Relaxed structures from a DFT study of NF3 adsorbed on hydroxylated monoclinic ZrO2(-111), with 4.5 bridging OH per nm²

They can include metastable forms and reference structures, such as a clean host or a free molecule. Learned potentials proposed many of the starting structures, and made any amorphous part.

A slab (F3H12NO78Zr36), relaxed in r2SCAN+rVV10 with the first 45 atoms held:
130
Lattice="11.9703 0 0 -4.9808 11.1149 0 0 0 27" pbc="T T F"
H 0.136 2.003 5.001
H 6.455 5.707 5.001
H 0.808 9.414 5
H 7.439 2.711 5.131
H 1.79 6.416 5.131
H -3.862 10.115 5.135
O -0.314 2.757 5.399
O 6.005 6.461 5.4
O 0.357 10.167 5.4
O 7.946 3.331 5.665
O 2.297 7.037 5.664
O -3.355 10.739 5.665
O 10.665 0.424 6.316
O 5.014 4.129 6.315
O -0.636 7.834 6.316
O 4.149 0.677 6.63
O 8.146 0.699 6.563
Zr 9.684 2.355 6.648
O -1.501 4.382 6.631
O 2.496 4.404 6.561
Zr 4.033 6.059 6.648
O -3.155 8.109 6.562
O 4.819 8.087 6.63
Zr -1.617 9.764 6.647
Zr 3.741 2.632 7.046
Zr -1.91 6.337 7.046
Zr 4.411 10.042 7.046
Zr 6.226 0.108 7.101
Zr 0.575 3.813 7.1
Zr 6.894 7.518 7.101
O 1.75 2.014 7.175
O 8.07 5.719 7.178
O 2.42 9.424 7.178
Zr 0.501 0.4 7.405
Zr 6.821 4.106 7.405
Zr 1.17 7.811 7.405
O 5.89 2.14 7.743
O 0.24 5.845 7.743
O 6.559 9.55 7.743
O -0.659 2.231 8.026
O 5.661 5.936 8.027
O 0.011 9.641 8.027
O 8.57 3.07 8.241
O 2.919 6.775 8.241
O -2.731 10.48 8.24
O 3.797 3.012 8.989
O -1.853 6.719 8.988
O 4.465 10.424 8.988
O 6.687 0.196 9.32
O 1.035 3.9 9.317
O 7.354 7.606 9.319
O 0.242 0.316 9.546
O 6.561 4.019 9.546
O 0.911 7.725 9.546
Zr 5.563 2.03 9.845
Zr -0.089 5.735 9.844
Zr 6.228 9.443 9.848
O 4.246 0.464 10.011
O -1.405 4.169 10.01
O 4.915 7.873 10.012
Zr -0.283 2.341 10.17
Zr 6.036 6.045 10.17
Zr 0.387 9.751 10.171
Zr 8.619 3.557 10.262
Zr 2.968 7.261 10.262
Zr -2.681 10.967 10.261
O 9.742 1.727 10.42
O 4.091 5.43 10.419
O -1.559 9.136 10.42
Zr 8.429 0.158 10.59
Zr 2.774 3.863 10.585
Zr -2.877 7.57 10.584
O 1.777 1.875 10.885
O 8.096 5.581 10.883
O 2.445 9.285 10.887
O 7.303 1.995 11.115
O 1.65 5.698 11.111
O -3.998 9.406 11.112
O 4.54 2.881 11.442
O -1.112 6.586 11.44
O 5.21 10.291 11.442
O -0.223 2.839 12.194
O 6.093 6.537 12.196
O 0.441 10.247 12.198
O 8.995 3.667 12.395
O 3.343 7.36 12.394
O -2.307 11.071 12.397
O 8.096 0.049 12.698
O 2.446 3.754 12.691
O -3.205 7.46 12.689
Zr 1.527 1.782 13.024
Zr 7.846 5.487 13.024
Zr 2.195 9.189 13.023
O 0.268 0.18 13.27
Zr 7.767 2.088 13.327
O 6.59 3.883 13.261
Zr 2.116 5.79 13.327
O 0.938 7.588 13.256
Zr -3.535 9.496 13.326
Zr 4.602 3.259 13.38
Zr -1.05 6.967 13.378
Zr 5.27 10.672 13.393
O 9.842 1.526 13.783
Zr -1.349 3.547 13.783
O 4.189 5.218 13.798
Zr 4.969 7.242 13.786
O -1.463 8.926 13.799
Zr -0.681 10.95 13.79
O 5.845 1.493 13.871
O 0.192 5.2 13.867
O 6.514 8.896 13.858
O 3.324 1.762 14.117
O -2.327 5.471 14.118
O 3.99 9.162 14.111
O 0.395 2.574 14.762
O 6.713 6.27 14.766
O 1.064 9.974 14.766
O 8.657 3.137 15.034
O 2.997 6.84 15.032
O -2.656 10.548 15.035
H 0.904 3.211 15.276
H 7.222 6.902 15.285
H 1.576 10.606 15.282
H 1.875 0.19 15.428
H 8.205 3.888 15.435
H 2.543 7.593 15.428
N 5.369 10.783 16.08
F 9.15 0.119 16.582
F 11.255 0.491 16.686
F 5.543 9.601 16.759

A slab (F3H12NO78Zr36), relaxed in r2SCAN+rVV10 with the first 45 atoms held:
130
Lattice="11.9703 0 0 -4.9808 11.1149 0 0 0 27" pbc="T T F"
H 0.136 2.003 5.001
H 6.455 5.707 5.001
H 0.808 9.414 5
H 7.439 2.711 5.131
H 1.79 6.416 5.131
H -3.862 10.115 5.135
O -0.314 2.757 5.399
O 6.005 6.461 5.4
O 0.357 10.167 5.4
O 7.946 3.331 5.665
O 2.297 7.037 5.664
O -3.355 10.739 5.665
O 10.665 0.424 6.316
O 5.014 4.129 6.315
O -0.636 7.834 6.316
O 4.149 0.677 6.63
O 8.146 0.699 6.563
Zr 9.684 2.355 6.648
O -1.501 4.382 6.631
O 2.496 4.404 6.561
Zr 4.033 6.059 6.648
O -3.155 8.109 6.562
O 4.819 8.087 6.63
Zr -1.617 9.764 6.647
Zr 3.741 2.632 7.046
Zr -1.91 6.337 7.046
Zr 4.411 10.042 7.046
Zr 6.226 0.108 7.101
Zr 0.575 3.813 7.1
Zr 6.894 7.518 7.101
O 1.75 2.014 7.175
O 8.07 5.719 7.178
O 2.42 9.424 7.178
Zr 0.501 0.4 7.405
Zr 6.821 4.106 7.405
Zr 1.17 7.811 7.405
O 5.89 2.14 7.743
O 0.24 5.845 7.743
O 6.559 9.55 7.743
O -0.659 2.231 8.026
O 5.661 5.936 8.027
O 0.011 9.641 8.027
O 8.57 3.07 8.241
O 2.919 6.775 8.241
O -2.731 10.48 8.24
O 3.797 3.012 8.988
O -1.853 6.719 8.988
O 4.466 10.424 8.988
O 6.687 0.196 9.32
O 1.036 3.9 9.317
O 7.354 7.606 9.319
O 0.242 0.316 9.546
O 6.562 4.019 9.546
O 0.911 7.725 9.546
Zr 5.564 2.03 9.845
Zr -0.088 5.735 9.844
Zr 6.228 9.443 9.848
O 4.247 0.464 10.011
O -1.404 4.169 10.01
O 4.915 7.873 10.011
Zr -0.283 2.34 10.169
Zr 6.037 6.045 10.169
Zr 0.387 9.751 10.17
Zr 8.62 3.557 10.262
Zr 2.969 7.261 10.262
Zr -2.681 10.967 10.261
O 9.742 1.727 10.42
O 4.091 5.429 10.419
O -1.558 9.136 10.42
Zr 8.43 0.158 10.59
Zr 2.775 3.863 10.585
Zr -2.877 7.57 10.584
O 1.777 1.875 10.885
O 8.096 5.581 10.883
O 2.446 9.285 10.887
O 7.304 1.994 11.115
O 1.651 5.698 11.111
O -3.998 9.406 11.112
O 4.541 2.88 11.441
O -1.111 6.585 11.44
O 5.21 10.291 11.442
O -0.223 2.839 12.194
O 6.093 6.537 12.196
O 0.442 10.247 12.198
O 8.995 3.667 12.395
O 3.344 7.36 12.394
O -2.306 11.071 12.397
O 8.097 0.049 12.698
O 2.446 3.754 12.691
O -3.204 7.46 12.688
Zr 1.527 1.781 13.023
Zr 7.847 5.487 13.023
Zr 2.196 9.189 13.023
O 0.269 0.18 13.269
Zr 7.768 2.087 13.327
O 6.591 3.883 13.259
Zr 2.116 5.789 13.326
O 0.938 7.588 13.255
Zr -3.535 9.496 13.325
Zr 4.603 3.259 13.38
Zr -1.05 6.967 13.378
Zr 5.27 10.672 13.393
O 9.843 1.526 13.784
Zr -1.348 3.547 13.783
O 4.19 5.218 13.798
Zr 4.97 7.242 13.786
O -1.462 8.926 13.799
Zr -0.68 10.95 13.789
O 5.846 1.493 13.871
O 0.193 5.2 13.867
O 6.515 8.896 13.858
O 3.325 1.762 14.117
O -2.326 5.471 14.118
O 3.991 9.162 14.111
O 0.397 2.574 14.762
O 6.713 6.269 14.766
O 1.065 9.974 14.766
O 8.658 3.137 15.034
O 2.998 6.841 15.032
O -2.656 10.548 15.035
H 0.906 3.21 15.275
H 7.222 6.901 15.285
H 1.576 10.607 15.282
H 1.875 0.19 15.427
H 8.205 3.888 15.435
H 2.544 7.593 15.428
N 5.37 10.783 16.081
F 9.146 0.109 16.58
F 11.247 0.5 16.687
F 5.553 9.603 16.761

A slab (F3H12NO78Zr36), relaxed in r2SCAN+rVV10 with the first 45 atoms held:
130
Lattice="11.9703 0 0 -4.9808 11.1149 0 0 0 27" pbc="T T F"
H 0.136 2.003 5.001
H 6.455 5.707 5.001
H 0.808 9.414 5
H 7.439 2.711 5.131
H 1.79 6.416 5.131
H -3.862 10.115 5.135
O -0.314 2.757 5.399
O 6.005 6.461 5.4
O 0.357 10.167 5.4
O 7.946 3.331 5.665
O 2.297 7.037 5.664
O -3.355 10.739 5.665
O 10.665 0.424 6.316
O 5.014 4.129 6.315
O -0.636 7.834 6.316
O 4.149 0.677 6.63
O 8.146 0.699 6.563
Zr 9.684 2.355 6.648
O -1.501 4.382 6.631
O 2.496 4.404 6.561
Zr 4.033 6.059 6.648
O -3.155 8.109 6.562
O 4.819 8.087 6.63
Zr -1.617 9.764 6.647
Zr 3.741 2.632 7.046
Zr -1.91 6.337 7.046
Zr 4.411 10.042 7.046
Zr 6.226 0.108 7.101
Zr 0.575 3.813 7.1
Zr 6.894 7.518 7.101
O 1.75 2.014 7.175
O 8.07 5.719 7.178
O 2.42 9.424 7.178
Zr 0.501 0.4 7.405
Zr 6.821 4.106 7.405
Zr 1.17 7.811 7.405
O 5.89 2.14 7.743
O 0.24 5.845 7.743
O 6.559 9.55 7.743
O -0.659 2.231 8.026
O 5.661 5.936 8.027
O 0.011 9.641 8.027
O 8.57 3.07 8.241
O 2.919 6.775 8.241
O -2.731 10.48 8.24
O 3.797 3.012 8.988
O -1.853 6.719 8.987
O 4.466 10.424 8.989
O 6.687 0.196 9.32
O 1.035 3.9 9.317
O 7.354 7.606 9.318
O 0.242 0.316 9.546
O 6.561 4.019 9.546
O 0.911 7.725 9.546
Zr 5.563 2.03 9.844
Zr -0.088 5.735 9.844
Zr 6.228 9.442 9.848
O 4.247 0.464 10.009
O -1.405 4.169 10.009
O 4.914 7.873 10.011
Zr -0.283 2.34 10.17
Zr 6.036 6.045 10.169
Zr 0.387 9.751 10.171
Zr 8.619 3.558 10.261
Zr 2.968 7.261 10.262
Zr -2.681 10.967 10.261
O 9.742 1.727 10.422
O 4.091 5.429 10.419
O -1.558 9.136 10.42
Zr 8.429 0.157 10.591
Zr 2.774 3.863 10.585
Zr -2.876 7.57 10.583
O 1.777 1.875 10.884
O 8.096 5.582 10.882
O 2.446 9.284 10.886
O 7.303 1.995 11.114
O 1.65 5.698 11.112
O -3.997 9.405 11.109
O 4.539 2.879 11.441
O -1.111 6.585 11.441
O 5.208 10.289 11.446
O -0.222 2.844 12.194
O 6.093 6.54 12.196
O 0.443 10.247 12.197
O 8.995 3.669 12.393
O 3.343 7.36 12.394
O -2.301 11.072 12.393
O 8.094 0.048 12.697
O 2.446 3.753 12.691
O -3.204 7.46 12.687
Zr 1.527 1.779 13.022
Zr 7.846 5.489 13.021
Zr 2.197 9.189 13.023
O 0.268 0.179 13.234
Zr 7.764 2.088 13.323
O 6.589 3.885 13.254
Zr 2.116 5.789 13.327
O 0.938 7.587 13.257
Zr -3.537 9.496 13.322
Zr 4.601 3.26 13.379
Zr -1.05 6.968 13.378
Zr 5.271 10.672 13.394
O 9.835 1.527 13.78
Zr -1.35 3.548 13.78
O 4.189 5.219 13.798
Zr 4.969 7.245 13.787
O -1.462 8.927 13.8
Zr -0.681 10.95 13.788
O 5.845 1.494 13.872
O 0.193 5.197 13.87
O 6.516 8.899 13.861
O 3.324 1.762 14.117
O -2.326 5.472 14.116
O 3.994 9.164 14.109
O 0.385 2.555 14.768
O 6.714 6.27 14.764
O 1.064 9.975 14.765
O 8.65 3.144 15.033
O 2.998 6.842 15.031
O -2.664 10.552 15.027
H 0.897 3.188 15.284
H 7.223 6.904 15.28
H 1.575 10.614 15.273
H 1.861 0.187 15.424
H 8.196 3.898 15.425
H 2.545 7.596 15.427
F 5.797 10.907 15.951
F 8.841 0.479 16.614
N 10.151 0.892 16.62
F 10.519 0.632 17.914

A slab (F3H12NO78Zr36), relaxed in r2SCAN+rVV10 with the first 45 atoms held:
130
Lattice="11.9703 0 0 -4.9808 11.1149 0 0 0 27" pbc="T T F"
H 0.136 2.003 5.001
H 6.455 5.707 5.001
H 0.808 9.414 5
H 7.439 2.711 5.131
H 1.79 6.416 5.131
H -3.862 10.115 5.135
O -0.314 2.757 5.399
O 6.005 6.461 5.4
O 0.357 10.167 5.4
O 7.946 3.331 5.665
O 2.297 7.037 5.664
O -3.355 10.739 5.665
O 10.665 0.424 6.316
O 5.014 4.129 6.315
O -0.636 7.834 6.316
O 4.149 0.677 6.63
O 8.146 0.699 6.563
Zr 9.684 2.355 6.648
O -1.501 4.382 6.631
O 2.496 4.404 6.561
Zr 4.033 6.059 6.648
O -3.155 8.109 6.562
O 4.819 8.087 6.63
Zr -1.617 9.764 6.647
Zr 3.741 2.632 7.046
Zr -1.91 6.337 7.046
Zr 4.411 10.042 7.046
Zr 6.226 0.108 7.101
Zr 0.575 3.813 7.1
Zr 6.894 7.518 7.101
O 1.75 2.014 7.175
O 8.07 5.719 7.178
O 2.42 9.424 7.178
Zr 0.501 0.4 7.405
Zr 6.821 4.106 7.405
Zr 1.17 7.811 7.405
O 5.89 2.14 7.743
O 0.24 5.845 7.743
O 6.559 9.55 7.743
O -0.659 2.231 8.026
O 5.661 5.936 8.027
O 0.011 9.641 8.027
O 8.57 3.07 8.241
O 2.919 6.775 8.241
O -2.731 10.48 8.24
O 3.797 3.014 8.988
O -1.853 6.719 8.987
O 4.466 10.423 8.988
O 6.685 0.196 9.318
O 1.035 3.9 9.317
O 7.354 7.606 9.318
O 0.242 0.316 9.545
O 6.561 4.021 9.546
O 0.911 7.725 9.546
Zr 5.562 2.032 9.844
Zr -0.088 5.736 9.843
Zr 6.231 9.441 9.844
O 4.246 0.464 10.009
O -1.404 4.169 10.01
O 4.916 7.874 10.014
Zr -0.284 2.341 10.171
Zr 6.036 6.046 10.175
Zr 0.386 9.751 10.169
Zr 8.619 3.558 10.261
Zr 2.969 7.261 10.264
Zr -2.681 10.968 10.261
O 9.742 1.727 10.419
O 4.092 5.43 10.421
O -1.558 9.136 10.42
Zr 8.425 0.161 10.584
Zr 2.774 3.864 10.585
Zr -2.876 7.57 10.584
O 1.776 1.876 10.886
O 8.096 5.582 10.882
O 2.446 9.285 10.884
O 7.302 1.996 11.11
O 1.652 5.699 11.111
O -3.998 9.406 11.11
O 4.538 2.88 11.441
O -1.111 6.585 11.439
O 5.211 10.298 11.438
O -0.226 2.837 12.197
O 6.091 6.537 12.205
O 0.443 10.25 12.195
O 8.999 3.661 12.394
O 3.35 7.363 12.4
O -2.305 11.071 12.395
O 8.095 0.053 12.687
O 2.448 3.756 12.691
O -3.203 7.459 12.687
Zr 1.527 1.781 13.025
Zr 7.849 5.484 13.021
Zr 2.195 9.19 13.02
O 6.589 3.88 13.242
O 0.938 7.589 13.25
O 0.27 0.179 13.259
Zr 7.765 2.086 13.326
Zr 2.118 5.791 13.328
Zr -3.533 9.495 13.323
Zr 4.602 3.263 13.379
Zr -1.049 6.965 13.376
Zr 5.27 10.674 13.376
O 9.839 1.516 13.8
Zr -1.35 3.542 13.789
O 4.19 5.221 13.813
Zr 4.974 7.25 13.805
O -1.46 8.926 13.795
O 6.513 8.898 13.847
Zr -0.681 10.951 13.787
O 5.844 1.495 13.873
O 0.194 5.2 13.869
O 3.325 1.763 14.116
O -2.325 5.469 14.117
O 3.988 9.179 14.105
O 0.395 2.566 14.765
O 6.724 6.249 14.759
O 1.063 9.973 14.764
O 8.646 3.143 15.029
O 2.982 6.845 15.034
O -2.655 10.546 15.03
H 0.904 3.198 15.284
H 7.243 6.832 15.322
H 1.572 10.605 15.284
H 1.87 0.182 15.427
H 8.193 3.896 15.427
H 2.516 7.591 15.429
N 5.309 8.411 16.501
F 5.531 9.774 16.512
F 6.369 7.952 17.263
F 4.258 8.294 17.37

A slab (F3H12NO78Zr36), relaxed in r2SCAN+rVV10 with the first 45 atoms held:
130
Lattice="11.9703 0 0 -4.9808 11.1149 0 0 0 27" pbc="T T F"
H 0.136 2.003 5.001
H 6.455 5.707 5.001
H 0.808 9.414 5
H 7.439 2.711 5.131
H 1.79 6.416 5.131
H -3.862 10.115 5.135
O -0.314 2.757 5.399
O 6.005 6.461 5.4
O 0.357 10.167 5.4
O 7.946 3.331 5.665
O 2.297 7.037 5.664
O -3.355 10.739 5.665
O 10.665 0.424 6.316
O 5.014 4.129 6.315
O -0.636 7.834 6.316
O 4.149 0.677 6.63
O 8.146 0.699 6.563
Zr 9.684 2.355 6.648
O -1.501 4.382 6.631
O 2.496 4.404 6.561
Zr 4.033 6.059 6.648
O -3.155 8.109 6.562
O 4.819 8.087 6.63
Zr -1.617 9.764 6.647
Zr 3.741 2.632 7.046
Zr -1.91 6.337 7.046
Zr 4.411 10.042 7.046
Zr 6.226 0.108 7.101
Zr 0.575 3.813 7.1
Zr 6.894 7.518 7.101
O 1.75 2.014 7.175
O 8.07 5.719 7.178
O 2.42 9.424 7.178
Zr 0.501 0.4 7.405
Zr 6.821 4.106 7.405
Zr 1.17 7.811 7.405
O 5.89 2.14 7.743
O 0.24 5.845 7.743
O 6.559 9.55 7.743
O -0.659 2.231 8.026
O 5.661 5.936 8.027
O 0.011 9.641 8.027
O 8.57 3.07 8.241
O 2.919 6.775 8.241
O -2.731 10.48 8.24
O 3.795 3.019 8.989
O -1.852 6.724 8.999
O 4.48 10.455 8.964
O 6.675 0.202 9.303
O 1.032 3.897 9.33
O 7.363 7.6 9.318
O 0.247 0.314 9.549
O 6.574 4.039 9.544
O 0.902 7.719 9.544
Zr 5.558 2.045 9.837
Zr 6.232 9.434 9.828
Zr -0.101 5.739 9.87
O 4.251 0.472 10.021
O -1.405 4.163 10.009
O 4.91 7.865 9.964
Zr -0.266 2.326 10.201
Zr 6.035 6.056 10.163
Zr 2.969 7.255 10.241
Zr 0.386 9.749 10.163
Zr 8.628 3.566 10.255
Zr -2.676 10.989 10.284
O 9.752 1.722 10.45
O 4.093 5.432 10.43
O -1.549 9.146 10.444
Zr 8.414 0.164 10.54
Zr 2.757 3.854 10.599
Zr -2.842 7.565 10.611
O 2.443 9.287 10.837
O 1.8 1.878 10.909
O 8.103 5.604 10.914
O 7.3 2.011 11.089
O 1.65 5.704 11.119
O -3.991 9.383 11.081
O 4.557 2.909 11.436
O 5.1 10.189 11.383
O -1.111 6.582 11.488
O -0.192 2.902 12.2
O 6.105 6.603 12.19
O 0.468 10.223 12.205
O 8.998 3.658 12.382
O 3.322 7.368 12.378
O -2.247 11.071 12.44
O 8.102 0.073 12.656
O 0.148 0.206 12.739
O 2.444 3.762 12.705
O -3.124 7.558 12.775
Zr 7.834 5.524 13.026
Zr 2.217 9.18 12.971
Zr 1.515 1.728 13.119
Zr -3.678 9.602 13.235
Zr 7.819 2.119 13.289
O 6.607 3.932 13.271
Zr 2.098 5.797 13.316
O 0.904 7.614 13.287
Zr 5.228 10.703 13.286
Zr 4.598 3.337 13.357
Zr -1.044 6.928 13.504
Zr 4.479 0.042 13.796
O 5.887 1.549 13.811
O 9.849 1.521 13.788
Zr -1.332 3.552 13.762
O 0.155 5.2 13.785
O 4.183 5.275 13.777
Zr 4.946 7.283 13.772
O 6.465 8.984 13.815
F -1.537 9.099 13.962
O 3.389 1.827 14.079
O -2.355 5.434 14.089
O 3.988 9.184 14.086
O 1.242 10.012 14.705
O 0.344 2.558 14.759
O 6.698 6.346 14.756
O -3.509 11.03 14.809
O 8.651 3.117 15.031
O 2.983 6.875 15.015
H 7.214 6.948 15.302
H 1.762 10.587 15.274
H 0.25 1.849 15.405
H 8.194 3.871 15.42
H 2.521 7.64 15.374
H -2.772 11.039 15.438
F -0.926 7.232 15.659
F -0.981 10.901 15.782
N -0.725 8.803 16.659
O 0.339 8.87 16.895

A slab (F3H12NO78Zr36), relaxed in r2SCAN+rVV10 with the first 45 atoms held:
130
Lattice="11.9703 0 0 -4.9808 11.1149 0 0 0 27" pbc="T T F"
H 0.136 2.003 5.001
H 6.455 5.707 5.001
H 0.808 9.414 5
H 7.439 2.711 5.131
H 1.79 6.416 5.131
H -3.862 10.115 5.135
O -0.314 2.757 5.399
O 6.005 6.461 5.4
O 0.357 10.167 5.4
O 7.946 3.331 5.665
O 2.297 7.037 5.664
O -3.355 10.739 5.665
O 10.665 0.424 6.316
O 5.014 4.129 6.315
O -0.636 7.834 6.316
O 4.149 0.677 6.63
O 8.146 0.699 6.563
Zr 9.684 2.355 6.648
O -1.501 4.382 6.631
O 2.496 4.404 6.561
Zr 4.033 6.059 6.648
O -3.155 8.109 6.562
O 4.819 8.087 6.63
Zr -1.617 9.764 6.647
Zr 3.741 2.632 7.046
Zr -1.91 6.337 7.046
Zr 4.411 10.042 7.046
Zr 6.226 0.108 7.101
Zr 0.575 3.813 7.1
Zr 6.894 7.518 7.101
O 1.75 2.014 7.175
O 8.07 5.719 7.178
O 2.42 9.424 7.178
Zr 0.501 0.4 7.405
Zr 6.821 4.106 7.405
Zr 1.17 7.811 7.405
O 5.89 2.14 7.743
O 0.24 5.845 7.743
O 6.559 9.55 7.743
O -0.659 2.231 8.026
O 5.661 5.936 8.027
O 0.011 9.641 8.027
O 8.57 3.07 8.241
O 2.919 6.775 8.241
O -2.731 10.48 8.24
O 3.789 2.984 8.993
O -1.85 6.718 8.994
O 4.461 10.42 8.977
O 6.668 0.2 9.314
O 1.035 3.885 9.332
O 7.359 7.596 9.316
O 0.249 0.314 9.543
O 6.565 4.021 9.543
O 0.909 7.726 9.545
Zr 5.558 2.032 9.842
Zr 6.229 9.436 9.838
Zr -0.096 5.743 9.869
O -1.397 4.168 10.029
O 4.923 7.877 10.035
O 4.245 0.46 10.083
Zr -0.279 2.33 10.172
Zr 6.044 6.041 10.166
Zr 2.971 7.254 10.242
Zr 0.393 9.746 10.184
Zr 8.623 3.564 10.255
Zr -2.683 10.945 10.286
O 9.731 1.742 10.389
O 4.082 5.423 10.387
O -1.555 9.137 10.445
Zr 8.424 0.175 10.563
Zr 2.773 3.859 10.587
Zr -2.852 7.552 10.6
O 1.783 1.834 10.925
O 8.11 5.585 10.892
O 2.461 9.286 10.852
O 7.296 2.002 11.108
O 1.659 5.706 11.104
O -4.007 9.393 11.092
O 4.561 2.912 11.439
O 5.217 10.378 11.396
O -1.089 6.59 11.473
O -0.247 2.755 12.206
O 6.068 6.429 12.185
O 0.451 10.177 12.227
O 8.973 3.65 12.389
O 3.338 7.363 12.377
O -2.374 11.014 12.553
O 8.079 0.039 12.667
O 2.423 3.755 12.669
O -3.144 7.465 12.711
Zr 7.822 5.486 13.029
Zr 2.206 9.158 12.982
Zr 1.489 1.757 13.064
Zr 7.796 2.097 13.31
Zr 2.098 5.782 13.302
O 0.927 7.577 13.261
Zr -3.698 9.425 13.338
Zr 5.204 10.655 13.35
Zr 4.588 3.297 13.372
O 6.598 3.886 13.353
O 6.319 8.827 13.448
O 0.242 0.134 13.481
Zr -1.037 6.901 13.494
O 5.852 1.5 13.83
O 9.812 1.516 13.758
Zr -1.363 3.525 13.795
O 0.169 5.156 13.757
O 4.165 5.218 13.785
Zr 4.945 7.245 13.769
Zr -0.575 11.113 13.824
O -1.508 9.038 14.018
O 3.304 1.821 14.086
O -2.34 5.415 14.107
O 3.951 9.186 14.155
O 6.741 6.404 14.737
O 0.364 2.594 14.77
O 1.192 9.939 14.765
O 8.683 3.11 15.046
O 2.997 6.837 15.012
H -1.685 8.995 14.97
H 7.269 7.093 15.173
F -3.721 8.922 15.277
H 1.704 10.528 15.33
H 0.873 3.116 15.397
H 8.243 3.869 15.445
H 2.565 7.618 15.372
F -0.658 7.183 15.644
F -1.069 10.901 15.741
N 0.523 8.447 16.431
O -0.079 9.024 17.141

A slab (F3H12NO78Zr36), relaxed in r2SCAN+rVV10 with the first 45 atoms held:
130
Lattice="11.9703 0 0 -4.9808 11.1149 0 0 0 27" pbc="T T F"
H 0.136 2.003 5.001
H 6.455 5.707 5.001
H 0.808 9.414 5
H 7.439 2.711 5.131
H 1.79 6.416 5.131
H -3.862 10.115 5.135
O -0.314 2.757 5.399
O 6.005 6.461 5.4
O 0.357 10.167 5.4
O 7.946 3.331 5.665
O 2.297 7.037 5.664
O -3.355 10.739 5.665
O 10.665 0.424 6.316
O 5.014 4.129 6.315
O -0.636 7.834 6.316
O 4.149 0.677 6.63
O 8.146 0.699 6.563
Zr 9.684 2.355 6.648
O -1.501 4.382 6.631
O 2.496 4.404 6.561
Zr 4.033 6.059 6.648
O -3.155 8.109 6.562
O 4.819 8.087 6.63
Zr -1.617 9.764 6.647
Zr 3.741 2.632 7.046
Zr -1.91 6.337 7.046
Zr 4.411 10.042 7.046
Zr 6.226 0.108 7.101
Zr 0.575 3.813 7.1
Zr 6.894 7.518 7.101
O 1.75 2.014 7.175
O 8.07 5.719 7.178
O 2.42 9.424 7.178
Zr 0.501 0.4 7.405
Zr 6.821 4.106 7.405
Zr 1.17 7.811 7.405
O 5.89 2.14 7.743
O 0.24 5.845 7.743
O 6.559 9.55 7.743
O -0.659 2.231 8.026
O 5.661 5.936 8.027
O 0.011 9.641 8.027
O 8.57 3.07 8.241
O 2.919 6.775 8.241
O -2.731 10.48 8.24
O 3.796 3.011 8.997
O -1.852 6.709 8.988
O 4.472 10.442 8.976
O 6.673 0.21 9.326
O 1.05 3.898 9.328
O 7.354 7.593 9.305
O 6.565 4.026 9.539
O 0.245 0.316 9.551
O 0.909 7.725 9.552
Zr -0.077 5.734 9.845
Zr 6.232 9.435 9.835
Zr 5.547 2.05 9.869
O 4.242 0.462 10.039
O -1.396 4.169 9.995
O 4.91 7.879 9.988
Zr -0.268 2.342 10.169
Zr 8.63 3.568 10.239
Zr 6.034 6.045 10.162
Zr 0.377 9.763 10.199
Zr 2.966 7.274 10.252
Zr -2.681 10.949 10.275
O 9.754 1.733 10.429
O 4.089 5.444 10.415
O -1.562 9.119 10.421
Zr 8.421 0.167 10.555
Zr 2.805 3.856 10.616
Zr -2.88 7.554 10.576
O 1.8 1.861 10.895
O 8.094 5.571 10.891
O 2.434 9.313 10.864
O 7.324 2.016 11.106
O 1.662 5.697 11.12
O -4.016 9.378 11.094
O -1.114 6.568 11.445
O 5.182 10.272 11.418
O 4.574 2.912 11.471
O -0.197 2.867 12.184
O 6.118 6.573 12.174
O 0.412 10.22 12.253
O 9.025 3.674 12.388
O 3.335 7.415 12.374
O -2.336 10.99 12.413
O 8.107 0.081 12.675
O 2.438 3.748 12.73
O -3.199 7.453 12.684
Zr 1.554 1.739 13.009
Zr 7.824 5.499 13.032
Zr 2.186 9.208 13.008
O 0.234 0.176 13.199
O 0.921 7.578 13.22
Zr 7.91 2.125 13.262
O 6.619 3.836 13.286
Zr 2.103 5.816 13.299
Zr -3.591 9.472 13.316
Zr 5.251 10.673 13.344
Zr -1.063 6.96 13.383
Zr 4.568 3.341 13.482
O 9.884 1.542 13.744
O 4.165 5.293 13.669
F 5.933 1.427 13.771
Zr -1.284 3.572 13.78
Zr 4.957 7.301 13.751
O 6.46 8.891 13.788
O 0.191 5.202 13.896
O -1.518 8.891 13.918
O 3.38 1.705 13.999
Zr -0.756 10.825 13.951
O -2.327 5.461 14.099
O 3.973 9.207 14.124
O 1.114 9.896 14.715
O 0.432 2.55 14.764
O 6.607 6.227 14.753
O 8.73 3.122 15.031
O 3.008 6.85 15.011
O -2.839 10.54 15.02
H 0.954 3.199 15.248
H 6.247 5.455 15.212
H 1.669 0.169 15.41
H 8.286 3.874 15.438
H 2.561 7.601 15.419
H 1.439 10.325 15.509
F 5.024 3.376 15.563
F 4.634 0.363 15.971
N 4.148 2.039 16.793
O 4.755 2.079 17.707
